Relaxed structures: P63mc PbI2(0001) [4H polytype] on R-3m KBiS2(10-14)

4 cells of PbI2(0001) on 2 of KBiS2(10-14), with [1-100] along [1-210]; the film is strained by +3.8% and −4.2% in the plane and +0.2% along its normal. The learned potential PET-MAD placed the film on the substrate, for up to three pairs of terminations. DFT then relaxed up to 6 Å on each side of the interface, with the rest of the substrate held and the rest of the film rigid, and the same atoms of each slab alone.

The interface (14 Bi, 32 I, 14 K, 16 Pb and 28 S atoms), relaxed in r2SCAN+rVV10:
104
Lattice="8.2157 0 0 0 8.7516 0 0 0 60.48" pbc="T T F"
K 0.004 5.927 6.939
K 4.112 5.927 6.939
S 2.053 8.368 7.042
S 6.161 8.368 7.042
Bi 4.105 1.424 7.234
Bi 8.212 1.424 7.234
S 2.055 3.549 7.289
S 6.163 3.549 7.289
S 0.002 1.493 9.841
S 4.11 1.493 9.841
Bi 2.055 3.572 9.963
Bi 6.163 3.572 9.963
K 2.058 7.834 10.095
K 6.165 7.834 10.095
S 0.002 5.46 10.184
S 4.109 5.46 10.184
S 2.054 3.449 12.942
S 6.162 3.449 12.942
K 0 1.039 13.085
K 4.108 1.039 13.085
Bi 0 5.415 13.085
Bi 4.108 5.415 13.085
S 2.054 7.381 13.229
S 6.162 7.381 13.229
S 0 5.377 15.932
S 4.108 5.377 15.932
K 2.054 2.967 16.075
K 6.162 2.967 16.075
Bi 2.054 7.343 16.075
Bi 6.162 7.343 16.075
S 0 0.557 16.218
S 4.108 0.557 16.218
S 2.054 7.305 18.922
S 6.162 7.305 18.922
Bi 0 0.519 19.065
Bi 4.108 0.519 19.065
K 0 4.895 19.065
K 4.108 4.895 19.065
S 2.054 2.486 19.208
S 6.162 2.486 19.208
S 0.002 0.464 21.949
S 4.11 0.465 21.976
K 2.063 6.828 22.058
K 6.157 6.828 22.057
Bi 2.058 2.354 22.167
Bi 6.161 2.354 22.166
S 0.002 4.421 22.256
S 4.109 4.42 22.313
S 2.054 2.378 24.856
S 6.173 2.378 24.855
Bi 4.104 4.473 24.927
Bi 8.212 4.477 24.877
S 2.057 6.295 25.112
S 6.168 6.295 25.109
K 0.004 8.744 25.087
K 4.114 0 25.249
I 4.162 2.019 28.49
I 0.037 4.18 28.524
I 4.156 6.398 28.538
I 0.066 8.558 28.58
Pb 6.801 2.011 30.407
Pb 2.685 4.205 30.404
Pb 6.781 6.358 30.404
Pb 2.742 8.581 30.446
I 1.248 2.021 32.294
I 5.344 4.186 32.295
I 1.272 6.385 32.285
I 5.388 8.564 32.309
I 3.86 2.007 35.597
I 7.968 4.194 35.597
I 3.86 6.383 35.597
I 7.968 8.57 35.597
Pb 1.194 2.01 37.481
Pb 5.302 4.198 37.481
Pb 1.194 6.386 37.481
Pb 5.302 8.573 37.481
I 6.733 2.007 39.367
I 2.625 4.195 39.367
I 6.733 6.383 39.367
I 2.625 8.571 39.367
I 4.027 2.007 42.669
I 8.135 4.195 42.669
I 4.027 6.383 42.669
I 8.135 8.571 42.669
Pb 6.691 2.007 44.554
Pb 2.583 4.194 44.554
Pb 6.691 6.382 44.554
Pb 2.583 8.57 44.554
I 1.154 2.006 46.44
I 5.261 4.194 46.44
I 1.154 6.382 46.44
I 5.261 8.57 46.44
I 3.768 2.007 49.759
I 7.876 4.195 49.759
I 3.768 6.383 49.759
I 7.876 8.571 49.759
Pb 1.113 2.01 51.638
Pb 5.22 4.198 51.638
Pb 1.113 6.386 51.638
Pb 5.22 8.574 51.638
I 6.667 2.005 53.526
I 2.559 4.193 53.526
I 6.667 6.38 53.526
I 2.559 8.568 53.526

The strained slab of P63mc PbI2(0001) [4H polytype] alone (32 I and 16 Pb atoms), relaxed in r2SCAN+rVV10:
48
Lattice="8.2157 0 0 0 8.7516 0 0 0 38.4" pbc="T T F"
I 4.167 2.003 6.698
I 0.059 4.191 6.698
I 4.167 6.379 6.698
I 0.059 8.567 6.698
Pb 6.826 2.008 8.59
Pb 2.718 4.196 8.59
Pb 6.826 6.383 8.59
Pb 2.718 8.571 8.59
I 1.268 2.005 10.468
I 5.376 4.192 10.468
I 1.268 6.38 10.468
I 5.376 8.568 10.468
I 3.871 2.01 13.773
I 7.979 4.198 13.773
I 3.871 6.386 13.773
I 7.979 8.574 13.773
Pb 1.205 2.013 15.657
Pb 5.313 4.201 15.657
Pb 1.205 6.389 15.657
Pb 5.313 8.577 15.657
I 6.744 2.01 17.543
I 2.636 4.198 17.543
I 6.744 6.386 17.543
I 2.636 8.574 17.543
I 4.039 2.01 20.845
I 8.146 4.198 20.845
I 4.039 6.386 20.845
I 8.146 8.574 20.845
Pb 6.702 2.01 22.73
Pb 2.594 4.198 22.73
Pb 6.702 6.386 22.73
Pb 2.594 8.573 22.73
I 1.165 2.01 24.616
I 5.273 4.198 24.616
I 1.165 6.386 24.616
I 5.273 8.573 24.616
I 3.779 2.01 27.936
I 7.887 4.198 27.936
I 3.779 6.386 27.936
I 7.887 8.574 27.936
Pb 1.124 2.013 29.814
Pb 5.231 4.201 29.814
Pb 1.124 6.389 29.814
Pb 5.231 8.577 29.814
I 6.678 2.008 31.702
I 2.571 4.196 31.702
I 6.678 6.384 31.702
I 2.571 8.572 31.702
